Relaxed structures from a DFT study of these cases:
- solid Zr(C12H22N2Si2)2; molecular crystal, 2 formula units per primitive cell
- gaseous Zr(C12H22N2Si2)2; 2 formula units per primitive cell

They can include metastable forms, forms that only their symmetry keeps from distorting, and reference structures, such as a clean host or a free molecule. Many lattices were held, and may come from another functional.

The crystal (Zr(C12H22N2Si2)2), relaxed in rev-vdW-DF2 with the lattice free:
{"group": "C2/c", "cell": {"a": 15.217, "b": 14.067, "c": 14.516, "beta": 90.23}, "sites": [["C", "8f", 0.0071, 0.1395, 0.2989], ["C", "8f", 0.0073, 0.0341, 0.7974], ["C", "8f", 0.0143, 0.0523, 0.3448], ["C", "8f", 0.0281, 0.3812, 0.4742], ["C", "8f", 0.0451, 0.2848, 0.7426], ["C", "8f", 0.0467, 0.4585, 0.7431], ["C", "8f", 0.0864, 0.2077, 0.983], ["C", "8f", 0.0904, 0.3712, 0.7357], ["C", "8f", 0.1199, 0.1926, 0.5153], ["C", "8f", 0.2152, 0.3011, 0.2283], ["C", "8f", 0.232, 0.0093, 0.6813], ["C", "8f", 0.2396, 0.4784, 0.1068], ["H", "8f", 0.013, 0.1009, 0.8353], ["H", "8f", 0.0251, 0.3993, 0.5482], ["H", "8f", 0.0255, 0.0516, 0.4193], ["H", "8f", 0.0264, 0.4201, 0.0594], ["H", "8f", 0.0809, 0.2179, 0.736], ["H", "8f", 0.0868, 0.224, 0.9087], ["H", "8f", 0.0906, 0.4098, 0.4475], ["H", "8f", 0.0979, 0.131, 0.9922], ["H", "8f", 0.1131, 0.1161, 0.5295], ["H", "8f", 0.1356, 0.2282, 0.581], ["H", "8f", 0.1425, 0.2455, 0.0148], ["H", "8f", 0.1613, 0.3702, 0.7244], ["H", "8f", 0.162, 0.0285, 0.6872], ["H", "8f", 0.1659, 0.2624, 0.1863], ["H", "8f", 0.1765, 0.2019, 0.4689], ["H", "8f", 0.1882, 0.0257, 0.8987], ["H", "8f", 0.2109, 0.4349, 0.051], ["H", "8f", 0.2117, 0.2736, 0.2994], ["H", "8f", 0.2202, 0.2191, 0.8001], ["H", "8f", 0.2203, 0.4472, 0.5944], ["H", "8f", 0.2358, 0.0689, 0.1817], ["H", "8f", 0.2444, 0.4657, 0.3863], ["N", "8f", 0.0132, 0.2287, 0.3431], ["N", "8f", 0.0895, 0.4526, 0.2374], ["Si", "8f", 0.019, 0.2484, 0.4624], ["Si", "8f", 0.2028, 0.4347, 0.223], ["Zr", "4e", 0, 0.3408, 0.25]]}

A free molecule (24 C, 44 H, 4 N, 4 Si and 1 Zr atoms), relaxed in rev-vdW-DF2:
77
pbc="F F F"
H -3.465 1.874 -4.942
H -5.143 1.968 -3.09
H 3.906 -3.165 3.821
H 4.575 -0.8 4.286
H -1.142 1.169 -4.463
H -4.472 1.361 -0.788
H 2.118 -3.639 2.179
H 3.44 1.054 3.105
H 2.858 0.383 -1.166
H 2.416 -1.305 -1.53
H 3.542 -0.431 -2.58
H 1.85 -1.124 -5.065
H 0.116 -0.734 -5.122
H 0.707 -1.984 -4.006
H 0.941 2.366 -4.489
H 2.631 1.807 -4.495
H 1.978 2.662 -3.077
H -1.291 -1.037 2.613
H -2.247 -0.109 3.777
H -0.883 0.665 2.955
H -4.121 2.182 2.919
H -4.287 2.633 1.206
H -2.76 2.942 2.06
H -3.957 -1.736 1.199
H -5.071 -0.487 0.601
H -4.896 -0.758 2.351
H 0.853 -5.345 -0.989
H 1.77 -3.899 -1.476
H 2.141 -4.709 0.061
H -1.765 -3.773 -1.407
H -0.854 -2.346 -1.928
H -2.068 -2.213 -0.629
H -1.596 -3.637 2.082
H -0.091 -4.507 2.448
H -1.246 -5.186 1.277
H 1.436 4.304 3.124
H 0.303 2.961 3.409
H 2.012 2.793 3.865
H 0.527 4.368 0.177
H -0.616 3.047 0.467
H 0.57 2.935 -0.86
H 3.599 2.734 -0.217
H 4.207 2.616 1.448
H 3.526 4.15 0.859
C -3.182 1.607 -3.922
C -4.115 1.66 -2.892
C 3.414 -2.338 3.306
C 3.786 -1.023 3.565
C -1.869 1.207 -3.648
C -3.733 1.314 -1.591
C 2.401 -2.603 2.377
C 3.142 0.025 2.896
N -0.144 0.444 -2.037
N -1.998 0.555 0.013
N 0.713 -1.799 0.746
N 1.447 0.817 1.267
C 2.621 -0.32 -1.983
C 0.944 -1.003 -4.45
C 1.735 1.929 -3.864
C -1.721 -0.039 2.81
C -3.59 2.225 1.954
C -4.347 -0.724 1.396
C 1.322 -4.42 -0.614
C -1.272 -2.856 -1.043
C -0.792 -4.249 1.64
C 1.334 3.206 3.104
C 0.427 3.269 0.183
C 3.415 3.054 0.822
C -1.464 0.856 -2.356
C -2.426 0.912 -1.293
C 1.743 -1.573 1.696
C 2.125 -0.215 1.965
Si 1.229 0.283 -3.107
Si -2.941 0.522 1.486
Si 0.041 -3.328 0.227
Si 1.693 2.544 1.381
Zr 0.011 0.01 -0.006

A free molecule (24 C, 44 H, 4 N, 4 Si and 1 Zr atoms), relaxed in rev-vdW-DF2:
77
pbc="F F F"
H -5.154 -2.519 -2.611
H -3.466 -2.937 -4.41
H 3.83 3.875 3.194
H 4.385 1.666 4.228
H -4.476 -1.373 -0.528
H -1.124 -2.2 -4.094
H 2.158 3.996 1.374
H 3.261 -0.386 3.426
H -0.906 0.156 2.974
H -1.302 1.729 2.238
H -2.282 1.098 3.572
H -4.867 1.458 1.968
H -5.048 0.746 0.347
H -3.903 2.079 0.607
H -4.32 -2.144 1.7
H -4.176 -1.288 3.253
H -2.813 -2.251 2.635
H 2.472 0.813 -1.75
H 3.593 -0.293 -2.556
H 2.868 -0.763 -1.013
H 2.645 -2.909 -3.923
H 0.94 -3.405 -3.821
H 1.948 -3.391 -2.358
H 0.858 0.94 -4.386
H 0.213 -0.516 -5.174
H 1.964 -0.199 -5.191
H 2.005 3.421 -2.278
H 1.121 4.962 -2.172
H 2.335 4.543 -0.941
H -1.092 5.365 -0.058
H -0.022 4.949 1.301
H -1.535 4.051 1.057
H -1.922 2.056 -1.264
H -0.647 1.847 -2.493
H -1.526 3.379 -2.371
H 4.06 -2.312 2.269
H 3.356 -3.922 1.987
H 3.568 -2.79 0.63
H 0.386 -4.221 1.187
H 0.599 -3.108 -0.174
H -0.693 -2.827 1.022
H 0.011 -2.097 3.935
H 1.683 -1.827 4.474
H 1.132 -3.472 4.079
C -4.118 -2.2 -2.486
C -3.18 -2.432 -3.485
C 3.34 2.962 2.85
C 3.649 1.734 3.425
C -3.731 -1.551 -1.307
C -1.856 -2.014 -3.305
C 2.394 3.028 1.82
C 3.012 0.574 2.969
N -1.981 -0.462 0.077
N -0.118 -0.925 -1.912
N 0.779 1.906 0.308
N 1.393 -0.536 1.452
C -1.739 0.806 2.657
C -4.319 1.163 1.058
C -3.63 -1.573 2.339
C 2.659 -0.253 -1.97
C 1.738 -2.857 -3.298
C 1.052 -0.128 -4.576
C 1.537 4.132 -1.578
C -0.689 4.527 0.535
C -1.084 2.562 -1.776
C 3.297 -2.861 1.696
C 0.354 -3.155 0.901
C 1.057 -2.413 3.784
C -2.414 -1.124 -1.103
C -1.446 -1.364 -2.135
C 1.744 1.883 1.348
C 2.063 0.615 1.941
Si -2.941 -0.046 1.482
Si 1.271 -1.066 -2.96
Si 0.183 3.289 -0.581
Si 1.562 -2.193 1.985
Zr 0.046 -0.01 -0.046
